Relaxed surfaces of Ru3Ni3Al4Te2 (P-4m2)

Miller indices refer to the conventional cell with roughly a = 4.0 Å, c = 12.4 Å. A slab's termination, or an adsorbate's site, needn't be the most stable one. Unless it was free, the lattice is the bulk crystal's, which may come from another functional.

A (001) slab with H added as an adsorbate (Al8HNi6Ru6Te4), relaxed in r2SCAN with the first 14 atoms held:
25
Lattice="3.9704 3.9704 0 -3.9704 3.9704 0 0 0 23.9826" pbc="T T F"
Te -1.985 3.97 5.956
Te 1.985 3.97 5.956
Ni -1.985 1.985 7.608
Ni 1.985 1.985 7.608
Ru 0 0 7.657
Ru 0 3.97 7.657
Al 0 1.985 9.13
Al 0 5.956 9.13
Al -1.985 3.97 9.224
Al 1.985 3.97 9.224
Ru 0 0 10.741
Ni -1.985 1.985 10.741
Ni 1.985 1.985 10.741
Ru 0 3.97 10.741
Al -0.001 1.987 12.263
Al 1.984 3.959 12.254
Al 0.002 5.958 12.264
Al -1.984 3.967 12.354
Ru 0.05 3.976 13.839
Ru 3.915 3.978 13.846
Ni -1.986 1.997 13.947
Ni -1.986 5.931 13.88
H 2.035 4.259 14.157
Te 0.059 2.007 15.592
Te -0.056 5.966 15.591

A (001) slab with H added as an adsorbate (Al8HNi6Ru6Te4), relaxed in r2SCAN with the first 14 atoms held:
25
Lattice="3.9704 3.9704 0 -3.9704 3.9704 0 0 0 23.9826" pbc="T T F"
Te -1.985 3.97 5.956
Te 1.985 3.97 5.956
Ni -1.985 1.985 7.608
Ni 1.985 1.985 7.608
Ru 0 0 7.657
Ru 0 3.97 7.657
Al 0 1.985 9.13
Al 0 5.956 9.13
Al -1.985 3.97 9.224
Al 1.985 3.97 9.224
Ru 0 0 10.741
Ni -1.985 1.985 10.741
Ni 1.985 1.985 10.741
Ru 0 3.97 10.741
Al 1.985 3.97 12.245
Al 0 1.985 12.265
Al 0 5.956 12.265
Al -1.985 3.97 12.358
Ru 0.052 3.97 13.842
Ru 3.914 3.97 13.847
Ni -1.986 1.991 13.915
Ni -1.986 5.95 13.915
H 2.01 3.97 14.144
Te 0 1.989 15.594
Te 0 5.952 15.594

A (001) slab with H added as an adsorbate (Al8HNi6Ru6Te4), relaxed in r2SCAN with the first 14 atoms held:
25
Lattice="3.9704 3.9704 0 -3.9704 3.9704 0 0 0 23.9826" pbc="T T F"
Te -1.985 3.97 5.956
Te 1.985 3.97 5.956
Ni -1.985 1.985 7.608
Ni 1.985 1.985 7.608
Ru 0 0 7.657
Ru 0 3.97 7.657
Al 0 1.985 9.13
Al 0 5.956 9.13
Al -1.985 3.97 9.224
Al 1.985 3.97 9.224
Ru 0 0 10.741
Ni -1.985 1.985 10.741
Ni 1.985 1.985 10.741
Ru 0 3.97 10.741
Al 0 1.973 12.25
Al 0 5.968 12.25
Al -2.002 3.97 12.344
Al 2.002 3.97 12.344
Ru 0 3.97 13.745
Ru 0 0 13.935
Ni -1.985 1.985 13.888
Ni 1.985 1.985 13.888
Te 0 2.132 15.536
Te 0 5.809 15.536
H 0 0 15.561
